Relaxed structures: VSe2

In VSe2, one Se atom in 24 (site 1 of 4) was replaced by S, As or Bi. All runs used one cell of 36 atoms, in which the atoms and the lattice relaxed.

VSe2 (P-6m2), spin-polarized, relaxed in rVV10:
{"group": "P-6m2", "cell": {"a": 3.385, "c": 25.225}, "sites": [["Se", "2g", 0, 0, 0.4365], ["Se", "2h", "1/3", "2/3", 0.1857], ["Se", "2h", "1/3", "2/3", 0.3126], ["Se", "2i", "2/3", "1/3", 0.0634], ["V", "1a", 0, 0, 0], ["V", "1f", "2/3", "1/3", 0.5], ["V", "2g", 0, 0, 0.2489]]}

S substituting for Se (site 1 of 4) in VSe2 (P-6m2), 1 in 24, spin-polarized, relaxed in rVV10:
{"group": "P31m", "cell": {"a": 5.85, "c": 25.181}, "sites": [["S", "1a", 0, 0, 0.4411], ["Se", "1a", 0, 0, 0.5638], ["Se", "2b", "1/3", "2/3", 0.4345], ["Se", "2b", "1/3", "2/3", 0.5611], ["Se", "3c", 0, 0.3333, 0.0641], ["Se", "3c", 0, 0.3333, 0.9368], ["Se", "3c", 0, 0.6664, 0.6868], ["Se", "3c", 0, 0.6664, 0.1867], ["Se", "3c", 0, 0.6668, 0.8141], ["Se", "3c", 0, 0.6674, 0.314], ["V", "1a", 0, 0, 0.0005], ["V", "1a", 0, 0, 0.2499], ["V", "1a", 0, 0, 0.7506], ["V", "2b", "1/3", "2/3", 0.0005], ["V", "2b", "1/3", "2/3", 0.2502], ["V", "2b", "1/3", "2/3", 0.7507], ["V", "3c", 0, 0.3272, 0.4976]]}

As substituting for Se (site 1 of 4) in VSe2 (P-6m2), 1 in 24, spin-polarized, relaxed in rVV10:
{"group": "P31m", "cell": {"a": 5.895, "c": 24.99}, "sites": [["As", "1a", 0, 0, 0.4517], ["Se", "1a", 0, 0, 0.5508], ["Se", "2b", "1/3", "2/3", 0.4327], ["Se", "2b", "1/3", "2/3", 0.5662], ["Se", "3c", 0, 0.3332, 0.0639], ["Se", "3c", 0, 0.3333, 0.9362], ["Se", "3c", 0, 0.6655, 0.1867], ["Se", "3c", 0, 0.6659, 0.8134], ["Se", "3c", 0, 0.6688, 0.6858], ["Se", "3c", 0, 0.6699, 0.3143], ["V", "1a", 0, 0, 0], ["V", "1a", 0, 0, 0.2492], ["V", "1a", 0, 0, 0.7506], ["V", "2b", "1/3", "2/3", 0], ["V", "2b", "1/3", "2/3", 0.2506], ["V", "2b", "1/3", "2/3", 0.7497], ["V", "3c", 0, 0.3773, 0.4994]]}

Bi substituting for Se (site 1 of 4) in VSe2 (P-6m2), 1 in 24, spin-polarized, relaxed in rVV10:
{"group": "P31m", "cell": {"a": 5.908, "c": 25.083}, "sites": [["Bi", "1a", 0, 0, 0.4258], ["Se", "1a", 0, 0, 0.5408], ["Se", "2b", "1/3", "2/3", 0.4348], ["Se", "2b", "1/3", "2/3", 0.5693], ["Se", "3c", 0, 0.3332, 0.0646], ["Se", "3c", 0, 0.3333, 0.9376], ["Se", "3c", 0, 0.6654, 0.1859], ["Se", "3c", 0, 0.6659, 0.8154], ["Se", "3c", 0, 0.6688, 0.6883], ["Se", "3c", 0, 0.6696, 0.3123], ["V", "1a", 0, 0, 0.0011], ["V", "1a", 0, 0, 0.2477], ["V", "1a", 0, 0, 0.7528], ["V", "2b", "1/3", "2/3", 0.0011], ["V", "2b", "1/3", "2/3", 0.249], ["V", "2b", "1/3", "2/3", 0.7519], ["V", "3c", 0, 0.3855, 0.5023]]}
